Relaxed structures from a DFT study of these cases:
- N on Si's site with added H near the interface of SiO2 on Si(001)
- N on Si's site near the interface of SiO2 on Si(001)

They can include metastable forms and reference structures, such as a clean host or a free molecule. Learned potentials proposed many of the starting structures, and made any amorphous part.

A periodic cell (H7O86Si166, net moment 1 μB), relaxed in r2SCAN:
259
Lattice="12.1738 0 0 0 12.1738 0 -0.3008 0.1299 29.8115" pbc="T T T"
O 5.98 6.045 0.085
Si 9.377 11.234 0.097
O 3.821 1.376 0.204
Si 2.474 8.935 0.397
Si 2.27 0.911 0.532
O 10.442 10.077 0.46
Si 4.492 5.536 0.631
Si 11.741 7.659 0.621
Si 7.135 10.546 0.61
Si 5.3 1.908 0.689
Si 11.918 3.893 0.725
Si 7.466 6.595 0.656
Si 9.57 3.269 0.884
O 9.889 0.289 1.003
Si 2.335 10.966 1.669
Si 3.53 7.325 1.819
Si 6.135 0.061 1.901
Si 1.127 2.42 1.944
Si 7.208 8.564 1.91
Si 10.921 9.414 1.907
Si 8.423 4.95 2.026
Si 12.113 5.853 1.976
Si 4.832 3.722 2.064
Si 9.672 1.379 2.209
Si 4.2 11.537 3.119
Si 5.338 7.994 3.234
Si 0.526 10.4 3.151
Si 2.93 3.126 3.31
Si 1.774 6.626 3.253
Si 9.045 9.06 3.301
Si 7.814 0.672 3.423
Si 11.592 1.765 3.44
Si 6.654 4.27 3.405
Si 10.256 5.539 3.378
Si 3.581 1.194 4.528
Si 1.132 8.536 4.539
Si 6.001 6.165 4.639
Si 4.762 9.791 4.62
Si 8.439 10.922 4.631
Si 10.885 3.663 4.684
Si 2.372 4.904 4.719
Si -0.038 12.09 4.708
Si 7.217 2.468 4.784
Si 9.658 7.326 4.751
Si 1.821 0.573 5.971
Si 5.342 1.825 6.015
Si 0.522 4.293 6.042
Si 4.208 5.519 6.037
Si 11.526 7.954 6.015
Si 2.941 9.142 5.965
Si 6.602 10.36 6.003
Si 10.257 11.506 6
Si 9.077 3.067 6.076
Si 7.807 6.729 6.059
Si 9.64 1.164 7.326
Si 1.214 2.42 7.295
Si 4.78 3.668 7.382
Si 8.429 4.895 7.417
Si -0.065 6.123 7.393
Si 3.575 7.344 7.377
Si 7.207 8.558 7.409
Si 10.881 9.741 7.414
Si 2.37 10.95 7.374
Si 5.996 12.19 7.376
Si 11.615 1.51 8.483
Si 7.824 0.654 8.74
Si 2.96 3.065 8.744
Si 10.242 5.61 8.744
Si 1.763 6.707 8.747
Si 0.549 10.344 8.75
Si 4.18 11.566 8.745
Si 6.594 4.284 8.763
Si 5.39 7.942 8.77
Si 9.031 9.18 8.774
H 11.173 2.778 9.41
Si 3.569 1.24 10.093
Si 7.231 2.477 10.116
Si 2.371 4.889 10.112
Si 5.981 6.105 10.143
Si 1.134 8.518 10.098
Si 4.786 9.767 10.122
Si 8.425 11.022 10.107
Si -0.046 12.146 10.127
Si 9.617 7.36 10.15
Si 10.782 4.041 10.368
Si 1.748 0.673 11.483
Si 5.391 1.859 11.453
Si 8.996 3.146 11.543
Si 0.595 4.341 11.543
Si 4.16 5.506 11.529
Si 7.804 6.697 11.525
Si 11.477 7.943 11.469
Si 2.947 9.144 11.45
Si 6.604 10.41 11.472
Si 10.251 11.645 11.459
Si 5.992 0.064 12.838
Si 9.681 1.317 12.832
Si 7.18 8.566 12.805
Si 10.829 9.787 12.776
Si 2.329 10.973 12.776
Si 1.178 2.492 12.903
Si 4.8 3.654 12.86
Si -0.027 6.153 12.864
Si 3.526 7.362 12.872
Si 8.406 4.902 12.978
Si 8.988 9.213 14.132
Si 0.496 10.344 14.102
Si 4.134 11.57 14.144
Si 7.824 0.765 14.171
Si 11.49 1.92 14.228
Si 10.349 5.533 14.214
Si 5.365 7.997 14.186
Si 3.043 3.031 14.297
Si 6.543 4.253 14.324
Si 1.742 6.741 14.299
Si 8.365 11.083 15.448
Si -0.105 12.169 15.431
Si 5.953 6.19 15.53
Si 9.713 7.424 15.463
Si 3.586 1.123 15.639
Si 2.5 4.91 15.622
Si 1.047 8.586 15.598
Si 4.764 9.803 15.569
Si 10.92 3.729 15.657
Si 7.142 2.409 15.765
Si 7.933 6.607 16.675
Si 10.272 11.462 16.738
Si 1.768 0.135 16.821
Si 6.438 10.941 16.793
Si 8.886 3.568 16.904
Si 0.678 4.347 16.947
Si 11.24 8.49 16.918
Si 2.825 9.393 16.855
Si 5.534 1.061 17.012
Si 4.285 5.597 17.054
O 8.288 5.079 17.15
O 10.719 9.985 17.289
O 2.332 10.867 17.361
O 0.39 5.813 17.6
H 4.786 4.379 17.76
H 10.026 0.187 17.897
O 7.84 7.634 17.941
O 1.237 0.81 18.205
O 1.043 3.397 18.229
O 3.058 8.461 18.199
O 6.885 10.173 18.19
O 9.236 3.116 18.442
O 11.338 7.868 18.427
Si 4.126 7.328 18.683
Si 7.02 8.691 18.837
Si 11.71 6.364 18.855
O 10.373 5.484 19.001
O 5.526 8.095 18.986
Si 1.579 2.124 19.064
Si 4.605 1.359 19.212
O 3.192 2.2 19.25
Si 9.67 4.164 19.609
O 4.334 12.031 19.81
O 5.618 2.153 20.199
O 0.432 6.336 20.18
O 3.702 6.743 20.162
O 7.823 8.827 20.229
O 8.394 4.654 20.441
O 0.79 2.001 20.473
O 10.761 3.435 20.517
H 2.14 11.008 20.584
O 6.056 5.727 20.8
O 10.591 0.886 21.136
O 8.001 1.487 21.071
H 2.407 7.971 21.128
O 8.716 11.159 21.127
Si 3.467 11.396 21.053
Si 11.535 2.212 21.199
Si 4.699 6.369 21.408
Si 6.552 2.042 21.515
Si 7.26 4.937 21.531
Si 8.123 9.715 21.547
Si 9.109 0.456 21.645
Si 0.54 6.935 21.674
O 4.217 10.107 21.684
O 1.716 8.033 21.796
O 6.726 3.528 22.131
O 11.314 7.636 22.056
O 3.346 0.358 22.204
O 5.076 7.711 22.214
O 3.996 5.256 22.34
O 6.729 9.842 22.345
O 9.205 9.048 22.524
O 5.865 1.078 22.634
O 0.775 5.66 22.643
Si 5.241 9.272 22.601
O 11.77 2.653 22.738
O 7.77 5.856 22.765
Si 4.339 1.139 23.206
O 3.901 2.688 23.165
O 9.96 4.575 23.203
Si 10.394 8.236 23.226
O 9.022 0.55 23.261
Si 3.872 4.232 23.589
Si 10.989 3.516 23.863
Si 8.947 5.657 23.859
O 9.733 7.042 24.11
Si 1.071 5.3 24.182
O 11.299 9.143 24.223
O 4.978 9.435 24.2
O 2.449 4.488 24.298
O 11.292 0.239 24.456
Si 9.842 0.937 24.589
O 4.248 0.451 24.677
O -0.103 4.329 24.749
O 5.04 4.505 24.684
O 10.087 2.525 24.763
O 1.142 6.666 25.026
O 1.697 11.993 24.954
O 4.808 7.047 25.128
O 8.374 5.108 25.257
Si 5.437 8.501 25.449
O 7.064 8.483 25.594
Si 0.22 12.158 25.598
Si 11.184 9.376 25.832
Si 3.088 12.272 25.752
O 9.053 0.434 25.883
Si 4.944 5.616 25.86
O 9.59 9.423 26.087
O -0.243 10.751 26.295
Si 1.12 7.373 26.476
O 2.266 8.516 26.498
O 0.314 1.317 26.557
O 11.867 8.135 26.638
Si 8.076 9.252 26.61
O 2.911 1.389 26.725
Si 7.745 5.062 26.737
O 3.314 10.998 26.718
O 3.671 5.255 26.766
O 6.277 5.736 26.755
O 7.454 10.736 26.811
O 4.825 8.967 26.879
O 7.457 3.537 27.172
Si 3.329 9.473 27.249
Si 8.276 12.082 27.174
Si 1.558 1.923 27.449
O 1.748 3.544 27.606
O 1.379 6.203 27.588
O 8.738 5.856 27.747
O 7.267 1.019 27.753
Si 2.472 5.001 27.808
O 8.177 8.453 28.01
O 9.332 11.719 28.345
Si 7.285 2.502 28.393
Si 8.745 7.133 28.779
O 3.028 9.376 28.838
O 1.273 1.203 28.876
H -0.156 4.263 29.128
O 5.893 2.604 29.231
H 6.046 10.465 29.178
O 8.564 2.781 29.337
O 3.154 5.142 29.274
O 10.276 7.402 29.31
O 0.68 8.437 29.802

A periodic cell (H7O86Si166, net moment 1 μB), relaxed in r2SCAN:
259
Lattice="12.1738 0 0 0 12.1738 0 -0.3008 0.1299 29.8115" pbc="T T T"
O 5.989 6.077 0.096
Si 9.385 11.255 0.099
O 3.827 1.396 0.201
Si 2.476 8.956 0.401
Si 2.278 0.93 0.532
O 10.433 10.087 0.471
Si 4.5 5.559 0.634
Si 11.743 7.68 0.626
Si 7.138 10.575 0.618
Si 5.306 1.933 0.684
Si 11.927 3.915 0.725
Si 7.478 6.624 0.663
Si 9.579 3.29 0.884
O 9.921 0.314 0.986
Si 2.339 10.989 1.674
Si 3.536 7.348 1.819
Si 6.136 0.093 1.904
Si 1.136 2.442 1.942
Si 7.224 8.597 1.923
Si 10.924 9.435 1.918
Si 8.434 4.973 2.025
Si 12.12 5.873 1.977
Si 4.84 3.743 2.063
Si 9.692 1.395 2.199
Si 4.197 11.577 3.125
Si 5.346 8.018 3.231
Si 0.529 10.425 3.157
Si 2.938 3.149 3.308
Si 1.782 6.649 3.253
Si 9.057 9.096 3.327
Si 7.837 0.688 3.409
Si 11.602 1.79 3.442
Si 6.665 4.289 3.399
Si 10.265 5.56 3.381
Si 1.14 8.558 4.534
Si 3.564 1.226 4.551
Si 6.011 6.184 4.631
Si 4.778 9.828 4.602
Si 10.894 3.684 4.688
Si 2.384 4.926 4.714
Si 8.459 10.967 4.662
Si -0.032 12.117 4.717
Si 7.243 2.479 4.761
Si 9.667 7.346 4.757
Si 2.957 9.19 5.935
Si 1.795 0.619 6.013
Si 5.373 1.827 5.983
Si 0.538 4.313 6.038
Si 4.221 5.537 6.027
Si 11.537 7.975 6.016
Si 6.61 10.376 6.004
Si 10.276 11.562 6.043
Si 9.084 3.076 6.075
Si 7.815 6.737 6.058
Si 4.821 3.667 7.337
Si 3.601 7.395 7.332
Si 9.676 1.23 7.398
Si 1.145 2.464 7.365
Si 8.444 4.902 7.414
Si -0.062 6.135 7.388
Si 7.218 8.566 7.404
Si 10.889 9.759 7.415
Si 2.367 10.973 7.374
Si 5.994 12.199 7.372
Si 7.824 0.639 8.734
Si 11.499 1.856 8.748
Si 3.014 3.048 8.675
Si 1.786 6.797 8.678
Si 4.176 11.58 8.746
Si 6.608 4.273 8.756
Si 10.281 5.527 8.755
Si 5.4 7.948 8.762
Si 9.052 9.149 8.77
Si 0.539 10.399 8.755
Si 2.749 5.036 9.83
Si -0.087 0.047 10.121
Si 3.544 1.245 10.098
Si 7.198 2.446 10.115
Si 10.81 3.663 10.108
Si 6.026 6.109 10.128
Si 9.654 7.313 10.137
Si 1.135 8.555 10.096
Si 4.789 9.771 10.115
Si 8.43 10.996 10.102
H 1.454 4.558 10.741
Si 2.953 9.143 11.447
Si 1.726 0.656 11.488
Si 5.366 1.835 11.451
Si 9.006 3.083 11.483
Si 4.24 5.523 11.538
Si 7.842 6.689 11.512
Si 11.488 7.927 11.457
Si 6.607 10.394 11.468
Si 10.248 11.619 11.464
Si 0.254 4.163 11.71
Si 9.66 1.284 12.835
Si 7.182 8.545 12.796
Si 10.821 9.758 12.778
Si 2.317 10.958 12.78
Si 5.978 12.216 12.837
Si 4.788 3.628 12.853
Si 8.427 4.864 12.93
Si -0.087 6.129 12.873
Si 3.518 7.351 12.864
Si 1.147 2.417 12.968
Si 8.977 9.192 14.137
Si 0.482 10.319 14.106
Si 4.124 11.546 14.145
Si 7.809 0.738 14.172
Si 10.311 5.517 14.235
Si 5.362 7.976 14.176
Si 11.453 1.863 14.269
Si 3.034 3.009 14.302
Si 6.555 4.222 14.289
Si 1.726 6.691 14.269
Si 5.952 6.158 15.504
Si 9.678 7.403 15.48
Si 8.35 11.06 15.452
Si -0.133 12.12 15.469
Si 3.572 1.094 15.642
Si 2.488 4.884 15.619
Si 1.023 8.541 15.578
Si 4.754 9.774 15.566
Si 10.9 3.703 15.665
Si 7.132 2.387 15.755
Si 7.907 6.582 16.687
Si 1.758 0.095 16.832
Si 2.808 9.344 16.837
Si 6.423 10.919 16.792
Si 10.246 11.417 16.765
Si 8.865 3.545 16.909
Si 0.667 4.313 16.942
Si 11.221 8.451 16.922
Si 5.524 1.044 17.009
Si 4.287 5.569 17.037
O 8.261 5.053 17.156
O 10.681 9.934 17.309
O 2.316 10.816 17.346
O 0.398 5.777 17.608
H 4.783 4.345 17.737
H 9.997 0.138 17.926
O 7.803 7.595 17.961
O 1.259 0.759 18.233
O 1.031 3.346 18.209
O 3.034 8.411 18.18
O 6.877 10.153 18.187
O 9.207 3.088 18.447
O 11.344 7.831 18.429
Si 4.119 7.299 18.676
Si 7 8.675 18.844
Si 11.706 6.326 18.855
O 10.365 5.449 18.979
O 5.498 8.096 18.993
Si 1.581 2.094 19.068
Si 4.605 1.352 19.211
O 3.193 2.195 19.253
Si 9.658 4.14 19.605
O 4.331 12.025 19.81
O 5.623 2.145 20.194
O 0.411 6.292 20.19
O 3.695 6.711 20.154
O 7.809 8.819 20.231
O 8.394 4.647 20.445
O 0.79 1.986 20.476
O 10.755 3.414 20.506
H 2.134 11.01 20.586
O 6.057 5.727 20.799
O 10.591 0.872 21.145
O 8.006 1.492 21.078
H 2.401 7.948 21.094
O 8.699 11.159 21.122
Si 3.462 11.394 21.054
Si 11.534 2.2 21.2
Si 4.695 6.36 21.405
Si 6.553 2.04 21.514
Si 7.259 4.935 21.532
Si 8.115 9.711 21.546
Si 9.105 0.45 21.649
Si 0.534 6.925 21.669
O 4.211 10.105 21.683
O 1.706 8.03 21.757
O 6.72 3.528 22.13
O 11.313 7.633 22.055
O 3.346 0.358 22.205
O 5.06 7.708 22.206
O 3.999 5.248 22.343
O 6.723 9.831 22.348
O 9.208 9.053 22.515
O 5.865 1.076 22.632
Si 5.233 9.266 22.599
O 11.769 2.657 22.733
O 0.783 5.664 22.652
O 7.768 5.855 22.766
Si 4.34 1.137 23.207
O 3.902 2.686 23.172
O 9.966 4.588 23.201
Si 10.395 8.241 23.222
O 9.019 0.537 23.265
Si 3.874 4.23 23.596
Si 10.989 3.521 23.859
Si 8.949 5.664 23.858
O 9.729 7.052 24.108
Si 1.074 5.3 24.19
O 11.301 9.148 24.219
O 4.969 9.432 24.197
O 2.451 4.488 24.306
O 11.294 0.25 24.457
Si 9.841 0.941 24.587
O 4.252 0.45 24.678
O 10.079 2.531 24.75
O -0.102 4.327 24.75
O 5.043 4.505 24.69
O 1.144 6.666 25.035
O 1.699 12.002 24.954
O 4.814 7.049 25.127
O 8.38 5.119 25.259
Si 5.435 8.506 25.448
O 7.063 8.495 25.592
Si 0.222 12.168 25.599
Si 11.184 9.384 25.828
Si 3.089 12.279 25.753
O 9.057 0.447 25.887
Si 4.948 5.62 25.863
O 9.589 9.435 26.078
O -0.242 10.759 26.291
Si 1.119 7.38 26.482
O 2.263 8.526 26.501
O 0.317 1.327 26.558
O 11.865 8.143 26.635
Si 8.076 9.266 26.606
O 2.914 1.4 26.722
Si 7.752 5.074 26.739
O 3.314 11.007 26.72
O 3.672 5.267 26.767
O 6.281 5.742 26.758
O 7.454 10.75 26.808
O 4.822 8.972 26.878
O 7.469 3.547 27.168
Si 8.279 12.092 27.177
Si 3.328 9.483 27.25
Si 1.563 1.934 27.449
O 1.755 3.555 27.61
O 1.381 6.214 27.597
O 7.275 1.031 27.761
Si 2.477 5.014 27.813
O 8.74 5.871 27.752
O 8.181 8.469 28.006
O 9.336 11.721 28.343
Si 7.293 2.518 28.393
Si 8.75 7.152 28.78
O 3.029 9.391 28.84
O 1.279 1.216 28.876
H -0.145 4.286 29.128
O 5.898 2.627 29.224
H 6.056 10.483 29.184
O 8.569 2.802 29.338
O 3.165 5.159 29.275
O 10.279 7.424 29.314
O 0.681 8.461 29.807

A periodic cell (H7O86Si166, charge -1), relaxed in r2SCAN:
259
Lattice="12.1738 0 0 0 12.1738 0 -0.3008 0.1299 29.8115" pbc="T T T"
O 0.968 8.332 -0.003
O 5.975 6.074 0.099
Si 9.364 11.256 0.112
O 3.812 1.396 0.206
Si 2.463 8.954 0.408
Si 2.263 0.929 0.546
O 10.424 10.097 0.478
Si 4.488 5.557 0.644
Si 11.73 7.683 0.637
Si 7.119 10.574 0.631
Si 5.29 1.928 0.7
Si 11.912 3.914 0.736
Si 7.461 6.622 0.677
Si 9.563 3.291 0.897
O 9.886 0.32 0.999
Si 2.325 10.987 1.685
Si 3.518 7.346 1.826
Si 6.116 0.087 1.925
Si 7.205 8.595 1.933
Si 10.911 9.438 1.926
Si 1.119 2.44 1.955
Si 8.415 4.971 2.038
Si 12.104 5.875 1.987
Si 4.822 3.741 2.074
Si 9.667 1.399 2.218
Si 4.176 11.57 3.15
Si 5.324 8.018 3.241
Si 0.516 10.423 3.17
Si 2.921 3.147 3.323
Si 1.766 6.647 3.266
Si 9.042 9.096 3.331
Si 7.81 0.692 3.432
Si 6.644 4.29 3.414
Si 10.249 5.559 3.392
Si 11.583 1.787 3.454
Si 1.125 8.556 4.55
Si 3.546 1.226 4.572
Si 5.987 6.188 4.641
Si 4.753 9.814 4.631
Si 10.877 3.683 4.701
Si 2.364 4.924 4.731
Si 8.442 10.963 4.67
Si -0.047 12.115 4.731
Si 7.21 2.485 4.787
Si 9.652 7.348 4.764
Si 1.777 0.623 6.031
Si 5.339 1.841 6.022
Si 4.204 5.533 6.046
Si 11.522 7.975 6.028
Si 2.932 9.171 5.976
Si 6.595 10.375 6.017
Si 10.256 11.56 6.048
Si 9.063 3.074 6.084
Si 0.521 4.309 6.056
Si 7.793 6.744 6.056
Si 9.675 1.23 7.403
Si 1.138 2.466 7.389
Si 4.771 3.674 7.385
Si 8.418 4.913 7.407
Si -0.073 6.141 7.403
Si 3.57 7.368 7.376
Si 7.206 8.565 7.416
Si 10.879 9.763 7.424
Si 2.352 10.975 7.394
Si 5.982 12.2 7.386
Si 7.821 0.646 8.735
Si 10.244 5.548 8.743
Si 1.759 6.757 8.749
Si 11.488 1.873 8.763
Si 2.951 3.092 8.756
Si 6.596 4.275 8.758
Si 5.389 7.943 8.774
Si 9.042 9.156 8.782
Si 0.522 10.405 8.774
Si 4.17 11.581 8.761
Si -0.083 0.065 10.129
Si 3.548 1.254 10.102
Si 7.219 2.459 10.12
Si 10.832 3.714 10.082
Si 2.416 4.947 10.092
Si 5.998 6.097 10.14
Si 9.647 7.324 10.147
Si 1.116 8.56 10.106
Si 4.781 9.767 10.125
Si 8.431 11.009 10.108
H 1.06 2.687 10.36
Si 0.646 4.03 11.299
Si 5.381 1.84 11.45
Si 1.732 0.685 11.492
Si 9.039 3.112 11.469
Si 4.183 5.511 11.529
Si 7.826 6.682 11.512
Si 11.497 7.888 11.485
Si 2.947 9.135 11.456
Si 6.608 10.397 11.469
Si 10.259 11.618 11.466
Si 0.013 5.979 12.723
Si 9.688 1.304 12.823
Si 7.19 8.548 12.795
Si 10.839 9.75 12.769
Si 2.331 10.967 12.765
Si 5.994 12.225 12.838
Si 4.801 3.636 12.855
Si 8.452 4.87 12.931
Si 3.526 7.347 12.87
Si 1.204 2.46 12.967
Si 8.998 9.189 14.127
Si 0.505 10.317 14.095
Si 4.138 11.548 14.14
Si 7.836 0.747 14.162
Si 11.495 1.895 14.246
Si 10.395 5.512 14.158
Si 1.706 6.677 14.229
Si 5.372 7.981 14.174
Si 3.064 3.01 14.326
Si 6.577 4.227 14.281
Si 9.732 7.381 15.433
Si 8.373 11.062 15.439
Si -0.103 12.137 15.434
Si 5.979 6.165 15.497
Si 3.601 1.096 15.648
Si 10.92 3.721 15.641
Si 2.507 4.903 15.608
Si 1.052 8.53 15.559
Si 4.777 9.783 15.565
Si 7.157 2.393 15.75
Si 7.95 6.586 16.655
Si 10.279 11.422 16.734
Si 1.776 0.096 16.817
Si 2.827 9.347 16.825
Si 6.449 10.923 16.789
Si 8.892 3.559 16.892
Si 0.687 4.318 16.926
Si 11.252 8.452 16.891
Si 5.553 1.042 17.007
Si 4.307 5.579 17.026
O 8.283 5.063 17.164
O 10.714 9.939 17.278
O 2.321 10.814 17.34
O 0.411 5.772 17.613
H 4.797 4.362 17.742
H 10.031 0.134 17.904
O 7.849 7.621 17.919
O 1.268 0.754 18.223
O 1.043 3.345 18.198
O 3.071 8.429 18.181
O 6.898 10.16 18.192
O 9.235 3.098 18.435
O 11.355 7.839 18.409
Si 4.148 7.304 18.66
Si 11.716 6.339 18.845
Si 7.035 8.673 18.822
O 10.373 5.468 18.998
O 5.541 8.079 18.99
Si 1.589 2.091 19.051
Si 4.618 1.35 19.201
O 3.2 2.186 19.251
Si 9.67 4.147 19.597
O 4.347 12.025 19.815
O 3.713 6.721 20.144
O 5.621 2.147 20.204
O 0.42 6.314 20.185
O 7.841 8.807 20.218
O 8.402 4.637 20.446
O 0.794 1.985 20.463
O 10.759 3.418 20.51
H 2.141 11.014 20.581
O 6.068 5.721 20.805
Si 3.47 11.395 21.049
O 10.596 0.873 21.146
O 8.004 1.478 21.079
H 2.411 7.946 21.092
O 8.717 11.149 21.125
Si 11.541 2.201 21.19
Si 4.703 6.36 21.395
Si 6.554 2.035 21.516
Si 7.27 4.927 21.533
Si 8.126 9.7 21.533
Si 9.112 0.444 21.647
Si 0.543 6.931 21.666
O 4.211 10.102 21.684
O 1.727 8.023 21.766
O 6.731 3.521 22.137
O 11.327 7.645 22.063
O 3.35 0.353 22.208
O 5.066 7.702 22.21
O 4 5.247 22.332
O 6.728 9.824 22.326
O 9.204 9.042 22.523
O 5.868 1.075 22.641
O 0.78 5.665 22.647
Si 5.239 9.263 22.591
O 11.779 2.651 22.728
O 7.777 5.847 22.77
Si 4.341 1.136 23.208
O 3.903 2.686 23.173
O 9.971 4.579 23.204
Si 10.397 8.238 23.227
O 9.023 0.532 23.265
Si 3.876 4.233 23.587
Si 10.998 3.513 23.854
Si 8.955 5.655 23.863
O 9.74 7.042 24.111
Si 1.075 5.301 24.184
O 11.293 9.152 24.228
O 4.982 9.435 24.191
O 2.455 4.495 24.299
O 11.294 0.24 24.461
Si 9.842 0.935 24.589
O 4.248 0.454 24.683
O 10.089 2.523 24.749
O -0.095 4.322 24.746
O 5.044 4.513 24.682
O 1.139 6.666 25.031
O 1.696 11.998 24.96
O 4.802 7.055 25.128
O 8.386 5.113 25.266
Si 5.433 8.509 25.447
O 7.06 8.494 25.598
Si 0.22 12.163 25.606
Si 11.179 9.382 25.837
Si 3.087 12.279 25.758
O 9.059 0.445 25.891
Si 4.943 5.623 25.858
O 9.585 9.431 26.093
O -0.244 10.756 26.302
Si 1.118 7.378 26.48
O 2.261 8.524 26.497
O 0.314 1.324 26.562
O 11.864 8.139 26.638
Si 8.069 9.266 26.616
O 2.909 1.397 26.728
Si 7.747 5.078 26.744
O 6.278 5.751 26.748
O 3.31 11.006 26.724
O 3.671 5.259 26.765
O 7.45 10.753 26.807
O 4.818 8.976 26.876
O 7.452 3.556 27.182
Si 8.273 12.096 27.181
Si 3.323 9.481 27.255
Si 1.558 1.931 27.459
O 1.751 3.552 27.61
O 1.381 6.21 27.591
O 7.267 1.039 27.752
Si 2.475 5.01 27.814
O 8.73 5.88 27.756
O 8.166 8.473 28.018
Si 7.281 2.519 28.404
O 9.321 11.726 28.354
Si 8.736 7.156 28.795
O 3.017 9.386 28.841
O 1.27 1.213 28.883
H -0.163 4.281 29.137
O 5.887 2.615 29.236
H 6.038 10.489 29.194
O 8.559 2.801 29.345
O 3.16 5.158 29.275
O 10.267 7.43 29.319
